Relaxed surfaces of V (Im-3m)

Miller indices refer to the conventional cell with roughly a = 3.0 Å. A slab's termination, or an adsorbate's site, needn't be the most stable one. Unless it was free, the lattice is the bulk crystal's, which may come from another functional.

A (210) slab (V46), relaxed in r2SCAN:
46
Lattice="2.9823 0 0 0 13.3373 0 0 0 29.8979" pbc="T T F"
V 0 0.019 7.627
V 1.491 11.379 8.136
V 1.491 4.781 8.156
V 0 2.768 8.614
V 0 9.427 8.667
V 1.491 7.485 9.244
V 1.491 0.68 9.339
V 0 5.352 9.888
V 0 12.004 10.036
V 1.491 3.356 10.549
V 1.491 9.983 10.651
V 0 8.008 11.232
V 0 1.365 11.323
V 1.491 6.018 11.905
V 1.491 12.667 12.03
V 0 4.025 12.587
V 0 10.635 12.664
V 1.491 2.034 13.263
V 1.491 8.637 13.277
V 0 6.666 13.927
V 0 0.002 13.957
V 1.491 4.705 14.578
V 1.491 11.295 14.657
V 0 2.709 15.241
V 0 9.299 15.32
V 1.491 0.665 15.941
V 1.491 7.338 15.971
V 0 5.367 16.62
V 0 11.97 16.635
V 1.491 3.369 17.233
V 1.491 9.979 17.311
V 0 1.337 17.868
V 0 7.986 17.993
V 1.491 12.639 18.575
V 1.491 5.997 18.666
V 0 4.021 19.247
V 0 10.648 19.349
V 1.491 2.001 19.862
V 1.491 8.652 20.01
V 0 13.324 20.559
V 0 6.519 20.654
V 1.491 4.577 21.231
V 1.491 11.236 21.283
V 0 9.223 21.742
V 0 2.625 21.762
V 1.491 0.648 22.271

A (332) slab (V24), relaxed in r2SCAN:
24
Lattice="4.2176 0 0 0 4.9456 0 0 0 29.1841" pbc="T T F"
V 0 4.942 7.629
V 2.109 1.541 8.035
V 0 2.67 8.686
V 2.109 4.121 9.137
V 0 0.472 9.854
V 2.109 1.839 10.467
V 0 3.186 11.118
V 2.109 4.513 11.753
V 0 0.928 12.358
V 2.109 2.265 12.99
V 0 3.602 13.621
V 2.109 0.005 14.259
V 0 1.343 14.925
V 2.109 2.692 15.563
V 0 4.029 16.194
V 2.109 0.42 16.826
V 0 1.782 17.431
V 2.109 3.109 18.066
V 0 4.455 18.717
V 2.109 0.877 19.33
V 0 2.173 20.047
V 2.109 3.624 20.498
V 0 4.754 21.149
V 2.109 1.353 21.555

A (510) slab (V54), relaxed in r2SCAN:
54
Lattice="2.9823 0 0 0 15.2068 0 0 0 30.3517" pbc="T T F"
V 0 0.21 7.533
V 0 3.109 8.094
V 1.491 10.758 8.058
V 1.491 13.63 8.44
V 0 6.01 8.6
V 0 8.917 8.984
V 1.491 1.236 9.091
V 1.491 4.171 9.64
V 0 11.746 9.596
V 1.491 7.092 10.149
V 0 14.67 10.212
V 1.491 9.98 10.725
V 0 2.391 10.831
V 0 5.295 11.345
V 1.491 12.896 11.383
V 0 8.21 11.904
V 1.491 0.597 12.027
V 0 11.124 12.544
V 1.491 3.522 12.6
V 1.491 6.438 13.104
V 0 14.04 13.138
V 0 1.755 13.748
V 1.491 9.356 13.653
V 0 4.686 14.308
V 1.491 12.291 14.282
V 0 7.609 14.838
V 1.491 0.006 14.915
V 0 10.522 15.437
V 1.491 2.919 15.514
V 1.491 5.842 16.043
V 0 13.443 16.069
V 1.491 8.772 16.604
V 0 1.172 16.699
V 0 4.09 17.248
V 1.491 11.695 17.214
V 0 7.006 17.752
V 1.491 14.611 17.807
V 0 9.93 18.325
V 1.491 2.318 18.447
V 1.491 5.233 19.007
V 0 12.838 18.968
V 1.491 8.137 19.521
V 0 0.548 19.626
V 1.491 11.064 20.139
V 0 3.436 20.202
V 0 6.357 20.712
V 1.491 13.989 20.756
V 0 9.291 21.261
V 1.491 1.611 21.368
V 1.491 4.518 21.752
V 0 12.104 21.912
V 1.491 7.418 22.257
V 0 14.977 22.293
V 1.491 10.318 22.818

A (510) slab (V27), relaxed in r2SCAN:
27
Lattice="2.9823 0 0 -1.4912 7.6034 0 0 0 29.7668" pbc="T T F"
V 0 0.199 7.517
V 0 3.106 8.028
V 0 5.983 8.424
V 1.491 1.206 9.061
V 1.491 4.144 9.584
V 1.491 7.043 10.195
V 0 2.355 10.777
V 0 5.261 11.36
V 1.491 0.584 11.998
V 1.491 3.503 12.553
V 1.491 6.416 13.109
V 0 1.753 13.705
V 0 4.685 14.296
V 1.491 0 14.883
V 1.491 2.918 15.47
V 1.491 5.851 16.062
V 0 1.187 16.658
V 0 4.101 17.214
V 0 7.019 17.769
V 1.491 2.343 18.407
V 1.491 5.248 18.99
V 0 0.56 19.572
V 0 3.46 20.183
V 0 6.397 20.706
V 1.491 1.62 21.343
V 1.491 4.498 21.739
V 1.491 7.404 22.25
